Relaxed crystal structures

Cs3CoCl5 (I4/mcm), relaxed in r2SCAN+U:
{"group": "I4/mcm", "cell": {"a": 9.251, "c": 14.614}, "sites": [["Cs", "4a", 0, 0, 0.25], ["Cs", "8h", 0.1639, 0.6639, 0], ["Co", "4b", 0, 0.5, 0.25], ["Cl", "4c", 0, 0, 0], ["Cl", "16l", 0.1399, 0.6399, 0.3425]]}

CoFeCl5 (C2/m), relaxed in r2SCAN+U:
{"group": "C2/m", "cell": {"a": 6.158, "b": 17.796, "c": 6.321, "beta": 107.84}, "sites": [["Co", "4g", 0, 0.1965, 0], ["Fe", "4g", 0, 0.4034, 0], ["Cl", "4i", 0.2162, 0.5, 0.2317], ["Cl", "8j", 0.2546, 0.105, 0.221], ["Cl", "8j", 0.2366, 0.3016, 0.2223]]}

Co3Fe2Cl12 (P-31m), relaxed in r2SCAN+U:
{"group": "P-31m", "cell": {"a": 6.169, "c": 12.117}, "sites": [["Fe", "2c", "1/3", "2/3", 0], ["Co", "1b", 0, 0, 0.5], ["Co", "2d", "1/3", "2/3", 0.5], ["Cl", "6k", 0.3619, 0, 0.1127], ["Cl", "6k", 0.3332, 0, 0.61]]}

Co2FeCl7 (P1), relaxed in r2SCAN+U:
{"group": "P1", "cell": {"a": 9.442, "b": 9.422, "c": 6.048, "alpha": 90.05, "beta": 90.46, "gamma": 120.36}, "sites": [["Fe", "1a", 0.1429, 0.7143, 0], ["Fe", "1a", 0.428, 0.143, 0.0109], ["Co", "1a", 0.2868, 0.4175, 0.0095], ["Co", "1a", 0.87, 0.2723, 0.006], ["Co", "1a", 0.596, 0.8579, 0.0168], ["Co", "1a", 0.7288, 0.585, 0.0093], ["Cl", "1a", 0.2098, 0.9459, 0.2323], ["Cl", "1a", 0.338, 0.6686, 0.2164], ["Cl", "1a", 0.4816, 0.3701, 0.2401], ["Cl", "1a", 0.6222, 0.0952, 0.2304], ["Cl", "1a", 0.7577, 0.7929, 0.2464], ["Cl", "1a", 0.9226, 0.5297, 0.229], ["Cl", "1a", 0.0608, 0.2495, 0.2311], ["Cl", "1a", 0.8026, 0.0434, 0.781], ["Cl", "1a", 0.6713, 0.3282, 0.8005], ["Cl", "1a", 0.5279, 0.611, 0.7922], ["Cl", "1a", 0.3829, 0.9055, 0.7837], ["Cl", "1a", 0.261, 0.1921, 0.7833], ["Cl", "1a", 0.1059, 0.481, 0.7801], ["Cl", "1a", 0.9624, 0.7465, 0.7766]]}

Co2FeCl7 (C2/m), relaxed in r2SCAN+U:
{"group": "C2/m", "cell": {"a": 6.18, "b": 24.949, "c": 6.328, "beta": 108.34}, "sites": [["Co", "4g", 0, 0.1411, 0], ["Co", "4g", 0, 0.2858, 0], ["Fe", "4g", 0, 0.4312, 0], ["Cl", "4i", 0.2172, 0.5, 0.2338], ["Cl", "8j", 0.2554, 0.075, 0.2172], ["Cl", "8j", 0.2382, 0.2143, 0.2189], ["Cl", "8j", 0.2376, 0.3583, 0.226]]}

AgCo2Cl6 (C2/m), relaxed in r2SCAN+U:
{"group": "C2/m", "cell": {"a": 19.724, "b": 3.561, "c": 6, "beta": 94.91}, "sites": [["Ag", "2a", 0, 0, 0], ["Co", "4i", 0.171, 0.5, -0.0358], ["Cl", "4i", 0.0671, 0.5, 0.208], ["Cl", "4i", 0.1184, 0, 0.7443], ["Cl", "4i", 0.2216, 0, 0.2112]]}

AgCo2Cl6 (P21/m), relaxed in r2SCAN+U:
{"group": "P2_1/m", "cell": {"a": 19.655, "b": 3.571, "c": 6.021, "beta": 93.87}, "sites": [["Ag", "2e", 0.0914, 0.25, 0.9424], ["Co", "2e", 0.2631, 0.75, 0.9125], ["Co", "2e", 0.4208, 0.25, 0.9738], ["Cl", "2e", 0.0273, 0.75, 0.7391], ["Cl", "2e", 0.1554, 0.75, 0.1551], ["Cl", "2e", 0.2114, 0.25, 0.6945], ["Cl", "2e", 0.3128, 0.25, 0.1576], ["Cl", "2e", 0.3712, 0.75, 0.7351], ["Cl", "2e", 0.4712, 0.75, 0.2106]]}
